Relaxed structures from a DFT study of ClF3 adsorbed on fluorinated rutile TiO2(110), with 5.2 terminal F and 5.2 bridging F per nm²

They can include metastable forms and reference structures, such as a clean host or a free molecule. Learned potentials proposed many of the starting structures, and made any amorphous part.

A slab (ClF15H12O72Ti36), relaxed in r2SCAN+rVV10 with the first 54 atoms held:
136
Lattice="10.9719 0 0 3.3121 10.4601 0 0 0 32" pbc="T T F"
H 0.694 0.504 5
H 3.074 2.247 5
H 5.455 3.991 5
H 7.835 5.734 5
H 10.216 7.477 5
H 12.597 9.221 5
H 6.2 1.511 5.433
O 2.484 1.582 5.391
O 4.865 3.325 5.391
H 8.581 3.255 5.433
H 10.962 4.998 5.433
O 7.245 5.068 5.391
H 2.371 6.741 5.433
O 9.626 6.812 5.391
H 4.751 8.485 5.433
O 12.007 8.555 5.391
H 7.132 10.228 5.433
O 3.415 10.299 5.391
O 6.676 0.872 6.001
O 9.057 2.615 6.001
O 11.438 4.358 6.001
O 2.846 6.102 6.001
O 5.227 7.845 6.001
O 7.608 9.588 6.001
Ti 0 0 7.27
Ti 5.486 0 7.27
O 9.032 0.152 7.27
O 4.321 1.591 7.27
Ti 2.381 1.743 7.27
Ti 7.867 1.743 7.27
O 11.413 1.895 7.27
O 6.701 3.335 7.27
Ti 4.761 3.487 7.27
Ti 10.247 3.487 7.27
O 2.821 3.639 7.27
O 9.082 5.078 7.27
Ti 1.656 5.23 7.27
Ti 7.142 5.23 7.27
O 5.202 5.382 7.27
O 11.463 6.821 7.27
Ti 4.037 6.973 7.27
Ti 9.523 6.973 7.27
O 7.583 7.125 7.27
O 2.871 8.565 7.27
Ti 6.417 8.717 7.27
Ti 11.903 8.717 7.27
O 9.963 8.869 7.27
O 5.252 10.308 7.27
O 6.676 0.872 8.538
O 9.057 2.615 8.538
O 11.438 4.358 8.538
O 2.846 6.102 8.538
O 5.227 7.845 8.538
O 7.608 9.588 8.538
O 2.407 1.734 9.28
O 4.786 3.477 9.28
O 7.165 5.218 9.281
O 9.548 6.964 9.28
O 11.928 8.707 9.28
O 3.338 10.45 9.28
O 8.62 0.722 10.526
Ti 6.679 0.854 10.499
O 4.761 0.998 10.545
O 11.001 2.467 10.529
Ti 9.062 2.592 10.498
O 7.141 2.742 10.544
O 2.41 4.208 10.527
Ti 11.441 4.342 10.504
O 9.522 4.485 10.547
O 4.789 5.952 10.529
Ti 2.85 6.078 10.504
O 11.902 6.228 10.542
O 7.171 7.696 10.525
Ti 5.229 7.828 10.497
O 3.311 7.971 10.547
O 9.551 9.439 10.528
Ti 7.612 9.566 10.499
O 5.692 9.715 10.543
Ti 1.157 0.825 10.576
Ti 3.538 2.566 10.567
Ti 5.929 4.318 10.561
Ti 8.306 6.059 10.581
Ti 10.684 7.801 10.57
Ti 13.063 9.542 10.573
O 2.394 1.74 11.822
O 4.775 3.483 11.824
O 7.152 5.228 11.819
O 9.536 6.968 11.82
O 11.915 8.711 11.82
O 3.323 10.459 11.82
O 6.699 0.854 12.519
O 9.077 2.594 12.517
O 11.466 4.347 12.526
O 2.856 6.077 12.524
O 5.252 7.829 12.515
O 7.627 9.567 12.519
Ti 5.451 0.057 13.706
Ti 7.833 1.8 13.717
Ti 10.216 3.542 13.7
Ti 3.999 7.03 13.695
Ti 6.384 8.77 13.716
O 9.031 0.167 13.81
O 4.359 1.551 13.752
O 11.415 1.911 13.813
O 6.744 3.298 13.758
O 2.822 3.651 13.825
O 9.114 5.04 13.764
Ti 12.591 5.287 13.751
O 5.197 5.393 13.803
O 11.5 6.782 13.777
O 7.58 7.139 13.81
O 2.909 8.53 13.759
O 9.961 8.882 13.807
O 5.287 10.266 13.762
Ti 10.947 0.042 13.906
Ti 2.357 1.782 13.903
Ti 4.733 3.534 13.862
Ti 7.12 5.271 13.905
Ti 9.496 7.016 13.907
Ti 11.877 8.764 13.903
F 6.685 0.868 15.017
F 9.069 2.611 15.014
F 11.423 4.356 15.017
F 2.868 6.12 15.017
F 5.236 7.836 15.012
F 7.619 9.586 15.017
F 4.851 3.399 15.635
F 2.462 1.64 15.651
F 7.183 5.173 15.656
F 9.569 6.916 15.656
F 11.959 8.661 15.652
F 3.367 10.398 15.655
F 2.304 4.238 16.999
Cl 3.583 3.523 17.941
F 4.772 2.835 18.96
F 2.644 3.716 19.237

A slab (ClF15H12O72Ti36), relaxed in r2SCAN+rVV10 with the first 54 atoms held:
136
Lattice="10.9719 0 0 3.3121 10.4601 0 0 0 32" pbc="T T F"
H 0.694 0.504 5
H 3.074 2.247 5
H 5.455 3.991 5
H 7.835 5.734 5
H 10.216 7.477 5
H 12.597 9.221 5
H 6.2 1.511 5.433
O 2.484 1.582 5.391
O 4.865 3.325 5.391
H 8.581 3.255 5.433
H 10.962 4.998 5.433
O 7.245 5.068 5.391
H 2.371 6.741 5.433
O 9.626 6.812 5.391
H 4.751 8.485 5.433
O 12.007 8.555 5.391
H 7.132 10.228 5.433
O 3.415 10.299 5.391
O 6.676 0.872 6.001
O 9.057 2.615 6.001
O 11.438 4.358 6.001
O 2.846 6.102 6.001
O 5.227 7.845 6.001
O 7.608 9.588 6.001
Ti 0 0 7.27
Ti 5.486 0 7.27
O 9.032 0.152 7.27
O 4.321 1.591 7.27
Ti 2.381 1.743 7.27
Ti 7.867 1.743 7.27
O 11.413 1.895 7.27
O 6.701 3.335 7.27
Ti 4.761 3.487 7.27
Ti 10.247 3.487 7.27
O 2.821 3.639 7.27
O 9.082 5.078 7.27
Ti 1.656 5.23 7.27
Ti 7.142 5.23 7.27
O 5.202 5.382 7.27
O 11.463 6.821 7.27
Ti 4.037 6.973 7.27
Ti 9.523 6.973 7.27
O 7.583 7.125 7.27
O 2.871 8.565 7.27
Ti 6.417 8.717 7.27
Ti 11.903 8.717 7.27
O 9.963 8.869 7.27
O 5.252 10.308 7.27
O 6.676 0.872 8.538
O 9.057 2.615 8.538
O 11.438 4.358 8.538
O 2.846 6.102 8.538
O 5.227 7.845 8.538
O 7.608 9.588 8.538
O 2.405 1.736 9.28
O 4.785 3.479 9.28
O 7.163 5.221 9.281
O 9.547 6.966 9.28
O 11.927 8.709 9.28
O 3.336 10.453 9.28
O 8.619 0.723 10.534
Ti 6.674 0.855 10.504
O 4.76 1 10.541
O 11 2.466 10.53
Ti 9.06 2.595 10.497
O 7.14 2.741 10.543
O 2.409 4.21 10.531
Ti 11.437 4.342 10.499
O 9.521 4.486 10.539
O 4.79 5.953 10.53
Ti 2.849 6.083 10.5
O 11.902 6.229 10.542
O 7.17 7.697 10.534
Ti 5.227 7.829 10.498
O 3.311 7.972 10.54
O 9.551 9.44 10.529
Ti 7.612 9.57 10.504
O 5.693 9.716 10.543
Ti 1.157 0.825 10.574
Ti 3.535 2.569 10.569
Ti 5.928 4.319 10.559
Ti 8.305 6.06 10.583
Ti 10.684 7.801 10.568
Ti 13.062 9.543 10.575
O 2.399 1.735 11.822
O 4.778 3.478 11.824
O 7.16 5.218 11.819
O 9.538 6.965 11.82
O 11.919 8.707 11.82
O 3.331 10.448 11.82
O 6.684 0.85 12.524
O 9.077 2.605 12.515
O 11.451 4.345 12.519
O 2.864 6.091 12.519
O 5.24 7.833 12.517
O 7.633 9.581 12.525
Ti 7.934 1.656 13.695
Ti 10.312 3.405 13.716
Ti 1.724 5.146 13.706
Ti 4.105 6.89 13.717
Ti 6.485 8.636 13.7
O 9.035 0.165 13.765
O 4.357 1.554 13.819
O 11.407 1.908 13.768
O 6.735 3.294 13.796
O 2.819 3.654 13.758
O 9.119 5.038 13.804
O 5.205 5.401 13.764
O 11.498 6.782 13.801
O 7.58 7.134 13.77
O 2.91 8.526 13.803
O 9.961 8.883 13.784
O 5.292 10.273 13.807
Ti 8.866 10.375 13.751
Ti 2.434 1.676 13.903
Ti 4.823 3.412 13.861
Ti 7.198 5.163 13.905
Ti 9.58 6.902 13.907
Ti 11.964 8.643 13.903
Ti 3.369 10.39 13.905
F 6.722 0.857 15.017
F 9.073 2.596 15.013
F 11.461 4.339 15.017
F 2.867 6.08 15.017
F 5.249 7.828 15.014
F 7.623 9.544 15.017
F 4.734 3.559 15.635
F 10.96 0.031 15.655
F 2.334 1.812 15.651
F 7.13 5.246 15.656
F 9.511 6.994 15.656
F 11.898 8.745 15.652
F 4.756 0.875 17
Cl 4.46 2.313 17.938
F 4.163 3.657 18.953
F 4.355 1.362 19.236

A slab (ClF15H12O72Ti36), relaxed in r2SCAN+rVV10 with the first 54 atoms held:
136
Lattice="10.9719 0 0 3.3121 10.4601 0 0 0 32" pbc="T T F"
H 0.694 0.504 5
H 3.074 2.247 5
H 5.455 3.991 5
H 7.835 5.734 5
H 10.216 7.477 5
H 12.597 9.221 5
H 6.2 1.511 5.433
O 2.484 1.582 5.391
O 4.865 3.325 5.391
H 8.581 3.255 5.433
H 10.962 4.998 5.433
O 7.245 5.068 5.391
H 2.371 6.741 5.433
O 9.626 6.812 5.391
H 4.751 8.485 5.433
O 12.007 8.555 5.391
H 7.132 10.228 5.433
O 3.415 10.299 5.391
O 6.676 0.872 6.001
O 9.057 2.615 6.001
O 11.438 4.358 6.001
O 2.846 6.102 6.001
O 5.227 7.845 6.001
O 7.608 9.588 6.001
Ti 0 0 7.27
Ti 5.486 0 7.27
O 9.032 0.152 7.27
O 4.321 1.591 7.27
Ti 2.381 1.743 7.27
Ti 7.867 1.743 7.27
O 11.413 1.895 7.27
O 6.701 3.335 7.27
Ti 4.761 3.487 7.27
Ti 10.247 3.487 7.27
O 2.821 3.639 7.27
O 9.082 5.078 7.27
Ti 1.656 5.23 7.27
Ti 7.142 5.23 7.27
O 5.202 5.382 7.27
O 11.463 6.821 7.27
Ti 4.037 6.973 7.27
Ti 9.523 6.973 7.27
O 7.583 7.125 7.27
O 2.871 8.565 7.27
Ti 6.417 8.717 7.27
Ti 11.903 8.717 7.27
O 9.963 8.869 7.27
O 5.252 10.308 7.27
O 6.676 0.872 8.538
O 9.057 2.615 8.538
O 11.438 4.358 8.538
O 2.846 6.102 8.538
O 5.227 7.845 8.538
O 7.608 9.588 8.538
O 2.404 1.736 9.281
O 4.782 3.478 9.281
O 7.165 5.222 9.28
O 9.546 6.966 9.28
O 11.927 8.71 9.28
O 3.336 10.453 9.28
O 8.619 0.723 10.53
Ti 6.678 0.854 10.497
O 4.759 0.998 10.543
O 11 2.467 10.531
Ti 9.057 2.598 10.5
O 7.14 2.743 10.539
O 2.409 4.21 10.53
Ti 11.44 4.34 10.5
O 9.521 4.486 10.541
O 4.789 5.954 10.533
Ti 2.847 6.086 10.498
O 11.901 6.229 10.54
O 7.17 7.696 10.529
Ti 5.231 7.828 10.504
O 3.312 7.973 10.543
O 9.55 9.44 10.534
Ti 7.607 9.571 10.504
O 5.691 9.717 10.541
Ti 1.155 0.826 10.564
Ti 3.547 2.575 10.565
Ti 5.924 4.317 10.578
Ti 8.302 6.057 10.572
Ti 10.68 7.8 10.572
Ti 13.059 9.541 10.577
O 2.397 1.735 11.824
O 4.779 3.475 11.819
O 7.157 5.222 11.821
O 9.537 6.964 11.82
O 11.921 8.705 11.82
O 3.33 10.452 11.822
O 6.695 0.862 12.516
O 9.07 2.602 12.519
O 11.455 4.348 12.519
O 2.86 6.089 12.517
O 5.252 7.838 12.526
O 7.615 9.568 12.524
Ti 7.931 1.662 13.716
Ti 10.314 3.404 13.707
Ti 1.724 5.148 13.716
Ti 4.103 6.894 13.701
Ti 8.864 10.375 13.697
O 9.025 0.165 13.767
O 4.353 1.551 13.797
O 11.41 1.911 13.758
O 6.737 3.296 13.803
O 2.823 3.658 13.765
O 9.118 5.039 13.801
O 5.199 5.392 13.77
O 11.501 6.783 13.803
O 7.58 7.14 13.784
O 2.91 8.529 13.805
Ti 6.485 8.632 13.75
O 9.965 8.882 13.766
O 5.288 10.272 13.819
Ti 2.441 1.67 13.864
Ti 4.816 3.421 13.905
Ti 7.198 5.158 13.907
Ti 9.583 6.901 13.903
Ti 11.959 8.648 13.905
Ti 3.366 10.393 13.899
F 6.693 0.853 15.013
F 9.08 2.596 15.017
F 11.458 4.338 15.017
F 2.868 6.085 15.014
F 5.242 7.804 15.018
F 7.652 9.573 15.017
F 10.924 0.067 15.648
F 2.353 1.815 15.638
F 4.748 3.503 15.656
F 7.131 5.251 15.657
F 9.517 7.001 15.653
F 11.891 8.747 15.655
F 5.696 9.617 17.012
Cl 2.01 0.578 17.945
F 1.632 1.905 18.956
F 5.175 10.074 19.229

A slab (ClF15H12O72Ti36), relaxed in r2SCAN+rVV10 with the first 54 atoms held:
136
Lattice="10.9719 0 0 3.3121 10.4601 0 0 0 32" pbc="T T F"
H 0.694 0.504 5
H 3.074 2.247 5
H 5.455 3.991 5
H 7.835 5.734 5
H 10.216 7.477 5
H 12.597 9.221 5
H 6.2 1.511 5.433
O 2.484 1.582 5.391
O 4.865 3.325 5.391
H 8.581 3.255 5.433
H 10.962 4.998 5.433
O 7.245 5.068 5.391
H 2.371 6.741 5.433
O 9.626 6.812 5.391
H 4.751 8.485 5.433
O 12.007 8.555 5.391
H 7.132 10.228 5.433
O 3.415 10.299 5.391
O 6.676 0.872 6.001
O 9.057 2.615 6.001
O 11.438 4.358 6.001
O 2.846 6.102 6.001
O 5.227 7.845 6.001
O 7.608 9.588 6.001
Ti 0 0 7.27
Ti 5.486 0 7.27
O 9.032 0.152 7.27
O 4.321 1.591 7.27
Ti 2.381 1.743 7.27
Ti 7.867 1.743 7.27
O 11.413 1.895 7.27
O 6.701 3.335 7.27
Ti 4.761 3.487 7.27
Ti 10.247 3.487 7.27
O 2.821 3.639 7.27
O 9.082 5.078 7.27
Ti 1.656 5.23 7.27
Ti 7.142 5.23 7.27
O 5.202 5.382 7.27
O 11.463 6.821 7.27
Ti 4.037 6.973 7.27
Ti 9.523 6.973 7.27
O 7.583 7.125 7.27
O 2.871 8.565 7.27
Ti 6.417 8.717 7.27
Ti 11.903 8.717 7.27
O 9.963 8.869 7.27
O 5.252 10.308 7.27
O 6.676 0.872 8.538
O 9.057 2.615 8.538
O 11.438 4.358 8.538
O 2.846 6.102 8.538
O 5.227 7.845 8.538
O 7.608 9.588 8.538
O 2.404 1.731 9.281
O 4.787 3.477 9.279
O 7.167 5.22 9.28
O 9.548 6.963 9.28
O 11.929 8.707 9.28
O 3.338 10.451 9.28
O 8.62 0.722 10.527
Ti 6.679 0.856 10.504
O 4.761 0.998 10.548
O 10.999 2.465 10.53
Ti 9.06 2.59 10.503
O 7.141 2.741 10.542
O 2.41 4.209 10.525
Ti 11.44 4.341 10.495
O 9.522 4.484 10.549
O 4.79 5.952 10.528
Ti 2.851 6.079 10.5
O 11.903 6.228 10.543
O 7.17 7.695 10.527
Ti 5.229 7.828 10.499
O 3.311 7.971 10.545
O 9.552 9.44 10.529
Ti 7.614 9.565 10.498
O 5.692 9.715 10.544
Ti 1.166 0.83 10.555
Ti 3.543 2.571 10.586
Ti 5.921 4.313 10.567
Ti 8.301 6.054 10.575
Ti 10.68 7.798 10.575
Ti 13.057 9.537 10.573
O 2.391 1.742 11.819
O 4.774 3.481 11.821
O 7.154 5.224 11.82
O 9.534 6.972 11.82
O 11.916 8.714 11.822
O 3.325 10.455 11.823
O 6.705 0.861 12.527
O 9.064 2.588 12.523
O 11.467 4.345 12.514
O 2.865 6.08 12.52
O 5.249 7.827 12.519
O 7.628 9.566 12.517
Ti 5.454 0.053 13.7
Ti 10.21 3.546 13.684
Ti 12.595 5.284 13.722
Ti 4.003 7.028 13.705
Ti 6.383 8.773 13.717
O 9.033 0.166 13.828
O 4.352 1.552 13.767
Ti 7.83 1.797 13.754
O 11.406 1.906 13.802
O 6.738 3.293 13.779
O 2.819 3.652 13.813
O 9.12 5.044 13.753
O 5.2 5.394 13.808
O 11.499 6.78 13.767
O 7.581 7.14 13.809
O 2.908 8.523 13.754
O 9.966 8.884 13.814
O 5.296 10.271 13.756
Ti 10.945 0.045 13.857
Ti 2.357 1.785 13.907
Ti 4.736 3.527 13.91
Ti 7.116 5.275 13.901
Ti 9.497 7.017 13.904
Ti 11.882 8.755 13.917
F 6.662 0.865 15.019
F 9.081 2.643 15.015
F 11.443 4.346 15.011
F 2.86 6.099 15.019
F 5.236 7.841 15.016
F 7.619 9.583 15.014
F 3.406 10.371 15.632
F 2.413 1.684 15.657
F 4.809 3.43 15.658
F 7.202 5.171 15.65
F 9.576 6.907 15.653
F 11.979 8.62 15.659
F 8.545 0.808 16.983
Cl 10.083 1.213 17.688
F 0.564 1.682 18.459
F 9.274 2.056 18.8
